Relaxed structures from a DFT study of gaseous MoOCl(OH); name: chloro(hydroxo)oxomolybdenum

They can include metastable forms and fragments. An ion may have rearranged or come apart. Learned potentials proposed many of the starting structures.

The neutral form of MoOCl(OH) (1 Cl, 1 H, 1 Mo and 2 O atoms, triplet), relaxed in ωB97X-D3(BJ):
5
pbc="F F F"
Mo 0.411 -0.167 -0.222
O 0.755 -1.665 -0.822
Cl 2.061 1.406 -0.347
O -1.194 0.413 0.583
H -2.034 0.013 0.809

The anion of MoOCl(OH) (1 Cl, 1 H, 1 Mo and 2 O atoms, charge -1, doublet), relaxed in ωB97X-D3(BJ):
5
pbc="F F F"
Mo 0.363 -0.149 -0.302
O 0.831 -1.662 -0.85
Cl 1.969 1.56 -0.139
O -1.49 0.236 0.186
H -1.672 0.016 1.105
